Relaxed structures from a DFT study of Mg on Cu's site at the 1/2⟨110⟩ 60° dislocation in Cu (Fm-3m)

They can include metastable forms and reference structures, such as a clean host or a free molecule. Learned potentials proposed many of the starting structures, and made any amorphous part.

The defect in the dipole's cell (Cu629Mg), relaxed in PBEsol with the first 423 atoms held:
630
Lattice="38.3183 0 -0.6299 1.134 24.7042 0.6525 0 0 7.559" pbc="T T T"
Cu 37.302 9.267 -0.253
Cu 34.447 11.239 -0.177
Cu 31.819 0.883 -0.057
Cu 25.798 4.902 -0.086
Cu 21.376 4.965 -0.121
Cu 16.905 5.121 -0.135
Cu 22.924 6.986 -0.073
Cu 27.272 6.958 -0.053
Cu 31.613 7.018 -0.056
Cu 18.603 7.118 -0.092
Cu 35.933 7.139 -0.117
Cu 33.022 9.123 -0.106
Cu 30.176 11.139 -0.064
Cu 36.321 1.027 0.007
Cu 33.232 2.956 -0.027
Cu 37.722 3.107 0.033
Cu 30.205 4.933 -0.049
Cu 34.618 5.036 -0.019
Cu 24.434 9.028 -0.037
Cu 28.729 9.04 -0.048
Cu 20.152 9.137 -0.045
Cu 1.882 7.311 0.271
Cu 34.638 21.572 0.59
Cu 36.044 23.65 0.636
Cu 2.519 1.179 0.718
Cu 0.779 5.183 0.729
Cu 37.773 19.651 0.664
Cu 39.147 21.733 0.676
Cu 3.948 3.23 0.837
Cu 36.519 17.538 0.844
Cu 7.054 1.239 0.867
Cu 38.01 13.446 0.908
Cu 11.574 1.232 0.953
Cu 8.514 3.272 1.002
Cu 5.376 5.264 1.049
Cu 36.582 11.314 0.997
Cu 35.155 15.408 1.004
Cu 13.071 3.241 1.051
Cu 19.151 5.034 1.129
Cu 14.624 5.216 1.125
Cu 9.965 5.306 1.124
Cu 38.073 7.225 1.056
Cu 35.164 9.186 1.094
Cu 33.741 13.292 1.095
Cu 34.068 0.947 1.237
Cu 31.001 2.902 1.207
Cu 23.59 4.921 1.154
Cu 28.002 4.907 1.194
Cu 32.408 4.977 1.225
Cu 20.756 7.04 1.176
Cu 25.098 6.959 1.198
Cu 29.444 6.98 1.209
Cu 33.777 7.071 1.185
Cu 16.478 7.215 1.163
Cu 8.213 7.37 1.197
Cu 12.332 7.409 1.169
Cu 26.582 9.021 1.222
Cu 22.288 9.067 1.22
Cu 30.876 9.075 1.191
Cu 18.027 9.23 1.212
Cu 13.807 9.441 1.219
Cu 9.595 9.493 1.25
Cu 32.311 11.181 1.15
Cu 35.471 3.026 1.258
Cu 36.843 5.107 1.274
Cu 5.38 9.435 1.33
Cu 6.79 11.538 1.327
Cu 15.279 11.455 1.26
Cu 11.032 11.574 1.276
Cu 8.23 13.638 1.325
Cu 12.496 13.624 1.302
Cu 9.696 15.72 1.333
Cu 13.987 15.659 1.337
Cu 6.839 17.767 1.347
Cu 3.883 19.775 1.335
Cu 2.234 23.81 1.326
Cu 4.005 7.338 1.35
Cu 2.533 11.462 1.442
Cu 3.964 13.57 1.393
Cu 1.111 15.571 1.445
Cu 5.401 15.675 1.358
Cu 2.503 17.683 1.365
Cu 11.186 17.778 1.36
Cu 8.288 19.837 1.367
Cu 12.703 19.811 1.406
Cu 5.296 21.849 1.355
Cu 9.753 21.882 1.421
Cu 6.732 23.905 1.412
Cu 1.119 9.351 1.524
Cu 14.21 21.822 1.469
Cu 11.227 23.913 1.505
Cu 0.26 1.11 1.93
Cu 35.528 19.575 1.856
Cu 36.899 21.653 1.904
Cu 33.785 23.576 1.852
Cu 38.3 23.733 1.927
Cu 1.669 3.186 1.986
Cu 38.663 17.619 2.031
Cu 4.785 1.219 2.052
Cu 9.318 1.248 2.18
Cu 13.827 1.177 2.232
Cu 6.231 3.251 2.2
Cu 3.078 5.236 2.17
Cu 38.716 11.397 2.162
Cu 37.29 15.494 2.156
Cu 34.39 17.446 2.242
Cu 15.343 3.156 2.32
Cu 10.794 3.279 2.294
Cu 37.302 9.267 2.267
Cu 34.447 11.239 2.343
Cu 35.876 13.363 2.262
Cu 25.798 4.902 2.434
Cu 21.376 4.965 2.399
Cu 16.905 5.121 2.384
Cu 7.662 5.286 2.365
Cu 12.299 5.29 2.387
Cu 22.924 6.986 2.447
Cu 18.603 7.118 2.427
Cu 35.933 7.139 2.403
Cu 14.389 7.326 2.424
Cu 10.282 7.41 2.438
Cu 33.022 9.123 2.414
Cu 31.819 0.883 2.463
Cu 36.321 1.027 2.526
Cu 33.232 2.956 2.492
Cu 30.205 4.933 2.47
Cu 34.618 5.036 2.501
Cu 27.272 6.958 2.466
Cu 31.613 7.018 2.463
Cu 6.117 7.343 2.503
Cu 24.434 9.028 2.483
Cu 28.729 9.04 2.472
Cu 20.152 9.137 2.475
Cu 15.915 9.339 2.473
Cu 7.49 9.461 2.54
Cu 11.7 9.499 2.49
Cu 30.176 11.139 2.456
Cu 17.398 11.351 2.517
Cu 13.156 11.537 2.525
Cu 37.722 3.107 2.552
Cu 4.665 11.505 2.634
Cu 8.911 11.566 2.556
Cu 6.098 13.609 2.611
Cu 10.362 13.648 2.569
Cu 14.627 13.561 2.56
Cu 7.548 15.706 2.6
Cu 11.843 15.705 2.593
Cu 4.669 17.732 2.61
Cu 13.359 17.744 2.632
Cu 9.011 17.784 2.611
Cu 1.675 19.72 2.579
Cu 6.086 19.815 2.609
Cu 10.493 19.836 2.647
Cu 3.066 21.799 2.589
Cu 7.524 21.876 2.647
Cu 4.482 23.87 2.623
Cu 3.256 9.406 2.669
Cu 1.828 13.517 2.715
Cu 3.254 15.63 2.651
Cu 11.98 21.866 2.709
Cu 8.982 23.918 2.724
Cu 1.882 7.311 2.79
Cu 13.468 23.881 2.791
Cu 34.638 21.572 3.11
Cu 2.519 1.179 3.238
Cu 0.779 5.183 3.249
Cu 37.773 19.651 3.183
Cu 39.147 21.733 3.195
Cu 36.044 23.65 3.156
Cu 7.054 1.239 3.387
Cu 3.948 3.23 3.357
Cu 38.01 13.446 3.427
Cu 36.519 17.538 3.364
Cu 11.574 1.232 3.472
Cu 8.514 3.272 3.521
Cu 36.582 11.314 3.517
Cu 35.155 15.408 3.524
Cu 13.071 3.241 3.571
Cu 19.151 5.034 3.649
Cu 14.624 5.216 3.644
Cu 5.376 5.264 3.569
Cu 9.965 5.306 3.644
Cu 38.073 7.225 3.576
Cu 35.164 9.186 3.614
Cu 33.741 13.292 3.615
Cu 31.001 2.902 3.727
Cu 23.59 4.921 3.674
Cu 28.002 4.907 3.713
Cu 32.408 4.977 3.744
Cu 20.756 7.04 3.696
Cu 25.098 6.959 3.718
Cu 29.444 6.98 3.729
Cu 33.777 7.071 3.705
Cu 16.478 7.215 3.683
Cu 8.213 7.37 3.717
Cu 12.332 7.409 3.689
Cu 26.582 9.021 3.741
Cu 22.288 9.067 3.739
Cu 30.876 9.075 3.711
Cu 18.027 9.23 3.732
Cu 13.807 9.441 3.739
Cu 32.311 11.181 3.669
Cu 34.068 0.947 3.757
Cu 35.471 3.026 3.777
Cu 36.843 5.107 3.793
Cu 5.38 9.435 3.849
Cu 9.595 9.493 3.769
Cu 6.79 11.538 3.847
Cu 15.279 11.455 3.779
Cu 11.032 11.574 3.796
Cu 8.23 13.638 3.844
Cu 12.496 13.624 3.822
Cu 2.234 23.81 3.846
Cu 4.005 7.338 3.87
Cu 3.964 13.57 3.913
Cu 5.401 15.675 3.878
Cu 9.696 15.72 3.853
Cu 13.987 15.659 3.857
Cu 2.503 17.683 3.885
Cu 6.839 17.767 3.866
Cu 11.186 17.778 3.88
Cu 3.883 19.775 3.854
Cu 8.288 19.837 3.887
Cu 12.703 19.811 3.925
Cu 5.296 21.849 3.875
Cu 9.753 21.882 3.941
Cu 6.732 23.905 3.932
Cu 1.119 9.351 4.043
Cu 2.533 11.462 3.961
Cu 1.111 15.571 3.965
Cu 14.21 21.822 3.989
Cu 11.227 23.913 4.024
Cu 0.26 1.11 4.449
Cu 35.528 19.575 4.376
Cu 36.899 21.653 4.424
Cu 33.785 23.576 4.372
Cu 38.3 23.733 4.447
Cu 1.669 3.186 4.505
Cu 38.663 17.619 4.55
Cu 4.785 1.219 4.571
Cu 9.318 1.248 4.7
Cu 6.231 3.251 4.719
Cu 3.078 5.236 4.69
Cu 38.716 11.397 4.681
Cu 37.29 15.494 4.676
Cu 13.827 1.177 4.751
Cu 15.343 3.156 4.84
Cu 10.794 3.279 4.814
Cu 37.302 9.267 4.786
Cu 35.876 13.363 4.781
Cu 34.39 17.446 4.762
Cu 21.376 4.965 4.919
Cu 16.905 5.121 4.904
Cu 7.662 5.286 4.885
Cu 12.299 5.29 4.907
Cu 18.603 7.118 4.947
Cu 35.933 7.139 4.922
Cu 14.389 7.326 4.943
Cu 33.022 9.123 4.934
Cu 34.447 11.239 4.862
Cu 31.819 0.883 4.982
Cu 36.321 1.027 5.046
Cu 33.232 2.956 5.012
Cu 25.798 4.902 4.953
Cu 30.205 4.933 4.99
Cu 34.618 5.036 5.02
Cu 22.924 6.986 4.966
Cu 27.272 6.958 4.986
Cu 31.613 7.018 4.983
Cu 6.117 7.343 5.022
Cu 10.282 7.41 4.958
Cu 24.434 9.028 5.003
Cu 28.729 9.04 4.992
Cu 20.152 9.137 4.994
Cu 15.915 9.339 4.992
Cu 11.7 9.499 5.01
Cu 30.176 11.139 4.975
Cu 17.398 11.351 5.037
Cu 13.156 11.537 5.045
Cu 37.722 3.107 5.072
Cu 7.49 9.461 5.06
Cu 8.911 11.566 5.076
Cu 6.098 13.609 5.131
Cu 10.362 13.648 5.089
Cu 14.627 13.561 5.08
Cu 7.548 15.706 5.12
Cu 11.843 15.705 5.113
Cu 4.669 17.732 5.129
Cu 9.011 17.784 5.13
Cu 1.675 19.72 5.099
Cu 6.086 19.815 5.129
Cu 3.066 21.799 5.109
Cu 4.482 23.87 5.142
Cu 3.256 9.406 5.188
Cu 4.665 11.505 5.153
Cu 1.828 13.517 5.234
Cu 3.254 15.63 5.17
Cu 13.359 17.744 5.151
Cu 10.493 19.836 5.167
Cu 7.524 21.876 5.167
Cu 11.98 21.866 5.229
Cu 8.982 23.918 5.244
Cu 1.882 7.311 5.31
Cu 13.468 23.881 5.311
Cu 34.638 21.571 5.63
Cu 37.773 19.651 5.703
Cu 39.147 21.733 5.715
Cu 36.044 23.65 5.675
Cu 2.519 1.179 5.758
Cu 0.779 5.183 5.768
Cu 7.054 1.239 5.907
Cu 3.948 3.23 5.877
Cu 38.01 13.446 5.947
Cu 36.519 17.538 5.883
Cu 11.574 1.232 5.992
Cu 8.514 3.272 6.041
Cu 36.582 11.314 6.036
Cu 35.155 15.408 6.043
Cu 13.071 3.241 6.09
Cu 5.376 5.264 6.088
Cu 38.073 7.225 6.096
Cu 35.164 9.186 6.133
Cu 33.741 13.292 6.134
Cu 31.001 2.902 6.247
Cu 23.59 4.921 6.194
Cu 28.002 4.907 6.233
Cu 19.151 5.034 6.168
Cu 14.624 5.216 6.164
Cu 9.965 5.306 6.164
Cu 20.756 7.04 6.215
Cu 25.098 6.959 6.237
Cu 29.444 6.98 6.249
Cu 33.777 7.071 6.224
Cu 16.478 7.215 6.202
Cu 8.213 7.37 6.236
Cu 12.332 7.409 6.209
Cu 30.876 9.075 6.231
Cu 32.311 11.181 6.189
Cu 34.068 0.947 6.277
Cu 35.471 3.026 6.297
Cu 32.408 4.977 6.264
Cu 36.843 5.107 6.313
Cu 26.582 9.021 6.261
Cu 22.288 9.067 6.259
Cu 18.027 9.23 6.251
Cu 13.807 9.441 6.258
Cu 9.595 9.493 6.289
Cu 15.279 11.455 6.299
Cu 11.032 11.574 6.316
Cu 12.496 13.624 6.342
Cu 4.005 7.338 6.389
Cu 5.38 9.435 6.369
Cu 6.79 11.538 6.367
Cu 3.964 13.57 6.433
Cu 8.23 13.638 6.364
Cu 5.401 15.675 6.397
Cu 9.696 15.72 6.373
Cu 13.987 15.659 6.377
Cu 2.503 17.683 6.404
Cu 6.839 17.767 6.386
Cu 11.186 17.778 6.4
Cu 3.883 19.775 6.374
Cu 8.288 19.837 6.406
Cu 12.703 19.811 6.445
Cu 5.296 21.849 6.395
Cu 2.234 23.81 6.365
Cu 2.533 11.462 6.481
Cu 1.111 15.571 6.484
Cu 14.21 21.822 6.509
Cu 9.753 21.882 6.461
Cu 6.732 23.905 6.452
Cu 11.227 23.913 6.544
Cu 1.119 9.351 6.563
Cu 35.528 19.575 6.895
Cu 36.899 21.653 6.944
Cu 33.785 23.576 6.892
Cu 0.26 1.11 6.969
Cu 1.669 3.186 7.025
Cu 38.3 23.733 6.966
Cu 4.785 1.219 7.091
Cu 38.663 17.619 7.07
Cu 9.318 1.248 7.22
Cu 6.231 3.251 7.239
Cu 3.078 5.236 7.209
Cu 38.716 11.397 7.201
Cu 37.29 15.494 7.196
Cu 13.827 1.177 7.271
Cu 10.794 3.279 7.334
Cu 35.876 13.363 7.301
Cu 34.39 17.446 7.281
Cu 15.343 3.156 7.359
Cu 7.662 5.286 7.405
Cu 12.299 5.29 7.426
Cu 6.117 7.343 7.542
Cu 14.389 7.326 7.463
Cu 10.282 7.41 7.478
Cu 15.915 9.339 7.512
Cu 11.7 9.499 7.53
Cu 7.49 9.461 7.58
Cu 17.398 11.351 7.556
Cu 13.156 11.537 7.565
Cu 8.911 11.566 7.595
Cu 10.362 13.648 7.61
Cu 14.627 13.561 7.599
Cu 7.548 15.706 7.64
Cu 11.843 15.705 7.633
Cu 4.669 17.732 7.649
Cu 1.675 19.72 7.619
Cu 6.086 19.815 7.648
Cu 3.066 21.799 7.628
Cu 3.256 9.406 7.708
Cu 4.665 11.505 7.673
Cu 6.098 13.609 7.651
Cu 3.254 15.63 7.69
Cu 13.359 17.744 7.671
Cu 9.011 17.784 7.651
Cu 10.493 19.836 7.686
Cu 7.524 21.876 7.688
Cu 11.98 21.866 7.75
Cu 4.482 23.87 7.662
Cu 1.828 13.517 7.754
Cu 8.982 23.918 7.763
Cu 13.468 23.881 7.83
Cu 18.335 0.998 -0.261
Cu 27.328 0.834 -0.152
Cu 22.831 0.853 -0.225
Cu 19.85 2.974 -0.183
Cu 24.317 2.87 -0.145
Cu 28.775 2.873 -0.082
Cu 31.609 13.243 -0.092
Cu 25.914 11.084 -0.016
Cu 21.643 11.157 -0.005
Cu 23.115 13.174 0.028
Cu 27.363 13.179 -0.007
Cu 28.78 15.285 0.004
Cu 30.16 17.395 0.029
Cu 24.576 15.199 0.061
Cu 25.981 17.334 0.109
Cu 21.881 17.392 0.129
Mg 24.037 19.421 0.167
Cu 28.685 19.463 0.203
Cu 25.569 21.504 0.279
Cu 22.468 23.561 0.332
Cu 33.245 19.514 0.441
Cu 30.095 21.5 0.387
Cu 27.009 23.518 0.395
Cu 31.528 23.533 0.529
Cu 20.585 0.914 1.013
Cu 16.081 1.092 0.986
Cu 25.075 0.826 1.065
Cu 22.088 2.907 1.094
Cu 26.544 2.859 1.145
Cu 17.602 3.061 1.067
Cu 29.572 0.846 1.16
Cu 28.045 11.107 1.226
Cu 29.483 13.209 1.219
Cu 30.894 15.309 1.208
Cu 32.27 17.401 1.162
Cu 23.778 11.098 1.252
Cu 19.517 11.246 1.256
Cu 25.245 13.145 1.276
Cu 20.988 13.258 1.295
Cu 16.752 13.471 1.3
Cu 22.454 15.257 1.333
Cu 26.676 15.251 1.299
Cu 18.243 15.489 1.344
Cu 28.06 17.378 1.346
Cu 23.928 17.229 1.403
Cu 19.792 17.506 1.393
Cu 15.522 17.683 1.382
Cu 26.432 19.446 1.449
Cu 17.132 19.689 1.43
Cu 21.613 19.514 1.451
Cu 30.949 19.482 1.537
Cu 23.208 21.515 1.535
Cu 18.687 21.667 1.492
Cu 15.71 23.818 1.549
Cu 27.82 21.488 1.579
Cu 24.729 23.506 1.618
Cu 20.212 23.638 1.574
Cu 29.261 23.513 1.714
Cu 32.367 21.519 1.755
Cu 22.831 0.849 2.295
Cu 18.334 0.999 2.257
Cu 19.849 2.976 2.336
Cu 27.317 0.821 2.368
Cu 24.317 2.868 2.375
Cu 28.772 2.868 2.438
Cu 31.609 13.242 2.427
Cu 33.02 15.343 2.38
Cu 25.915 11.083 2.503
Cu 21.643 11.158 2.515
Cu 23.115 13.175 2.549
Cu 27.363 13.178 2.513
Cu 28.781 15.286 2.523
Cu 30.158 17.397 2.549
Cu 18.871 13.367 2.559
Cu 24.58 15.192 2.588
Cu 20.354 15.381 2.602
Cu 16.121 15.583 2.602
Cu 25.979 17.342 2.625
Cu 21.878 17.398 2.65
Cu 17.67 17.602 2.65
Cu 23.992 19.416 2.725
Cu 28.679 19.462 2.729
Cu 19.362 19.603 2.7
Cu 14.911 19.76 2.68
Cu 16.441 21.754 2.743
Cu 25.496 21.44 2.787
Cu 20.938 21.576 2.765
Cu 17.957 23.732 2.822
Cu 30.086 21.497 2.908
Cu 26.979 23.486 2.914
Cu 22.463 23.562 2.857
Cu 33.247 19.514 2.959
Cu 31.523 23.531 3.049
Cu 20.581 0.921 3.531
Cu 16.081 1.092 3.506
Cu 25.07 0.817 3.584
Cu 22.088 2.907 3.612
Cu 17.602 3.061 3.587
Cu 29.567 0.841 3.679
Cu 26.543 2.855 3.664
Cu 28.045 11.107 3.745
Cu 29.483 13.209 3.738
Cu 30.894 15.309 3.728
Cu 32.27 17.4 3.681
Cu 23.778 11.099 3.772
Cu 19.517 11.247 3.776
Cu 25.247 13.14 3.796
Cu 20.989 13.262 3.815
Cu 16.752 13.471 3.82
Cu 26.679 15.255 3.817
Cu 22.46 15.271 3.852
Cu 18.243 15.489 3.864
Cu 23.934 17.277 3.899
Cu 28.055 17.38 3.867
Cu 19.792 17.506 3.913
Cu 15.522 17.682 3.902
Cu 26.362 19.433 3.954
Cu 21.65 19.512 3.953
Cu 17.126 19.689 3.95
Cu 23.214 21.485 4.033
Cu 18.682 21.669 4.013
Cu 30.956 19.481 4.056
Cu 27.789 21.467 4.097
Cu 24.722 23.49 4.138
Cu 20.207 23.642 4.094
Cu 15.71 23.818 4.069
Cu 29.246 23.502 4.233
Cu 32.368 21.519 4.273
Cu 22.83 0.852 4.813
Cu 18.334 0.998 4.778
Cu 27.315 0.82 4.887
Cu 24.317 2.869 4.894
Cu 19.85 2.975 4.857
Cu 31.609 13.242 4.947
Cu 33.02 15.343 4.9
Cu 28.771 2.868 4.957
Cu 25.915 11.082 5.024
Cu 21.643 11.158 5.035
Cu 27.363 13.178 5.032
Cu 28.782 15.286 5.043
Cu 23.115 13.177 5.067
Cu 18.871 13.367 5.078
Cu 24.579 15.197 5.093
Cu 20.354 15.381 5.121
Cu 16.121 15.583 5.122
Cu 30.159 17.396 5.067
Cu 25.981 17.339 5.153
Cu 21.877 17.397 5.169
Cu 17.67 17.602 5.169
Cu 23.993 19.408 5.169
Cu 28.686 19.46 5.234
Cu 19.363 19.603 5.209
Cu 14.911 19.76 5.201
Cu 25.491 21.433 5.326
Cu 20.937 21.579 5.275
Cu 16.441 21.754 5.264
Cu 17.957 23.732 5.343
Cu 30.091 21.497 5.425
Cu 26.976 23.483 5.434
Cu 22.459 23.571 5.362
Cu 33.246 19.514 5.48
Cu 31.525 23.531 5.567
Cu 16.081 1.092 6.026
Cu 25.072 0.826 6.103
Cu 20.584 0.915 6.052
Cu 22.088 2.908 6.132
Cu 17.602 3.061 6.107
Cu 29.573 0.846 6.198
Cu 26.544 2.859 6.183
Cu 30.894 15.308 6.248
Cu 32.27 17.4 6.201
Cu 23.778 11.099 6.291
Cu 28.045 11.108 6.265
Cu 19.517 11.246 6.295
Cu 25.244 13.146 6.315
Cu 29.483 13.209 6.258
Cu 20.988 13.258 6.334
Cu 16.752 13.471 6.339
Cu 26.677 15.25 6.336
Cu 22.455 15.259 6.372
Cu 18.243 15.489 6.383
Cu 23.93 17.236 6.395
Cu 28.062 17.376 6.386
Cu 19.792 17.506 6.433
Cu 15.522 17.682 6.422
Cu 26.44 19.439 6.459
Cu 21.614 19.515 6.456
Cu 17.132 19.689 6.47
Cu 23.199 21.527 6.529
Cu 18.686 21.667 6.533
Cu 30.952 19.482 6.576
Cu 27.824 21.484 6.614
Cu 20.212 23.637 6.616
Cu 15.71 23.818 6.589
Cu 24.725 23.508 6.656
Cu 32.369 21.519 6.793
Cu 29.263 23.512 6.751
Cu 33.02 15.343 7.419
Cu 18.87 13.365 7.598
Cu 20.351 15.378 7.641
Cu 16.122 15.583 7.641
Cu 17.67 17.602 7.689
Cu 19.367 19.603 7.734
Cu 14.913 19.76 7.72
Cu 20.953 21.57 7.799
Cu 16.442 21.754 7.783
Cu 17.959 23.731 7.862
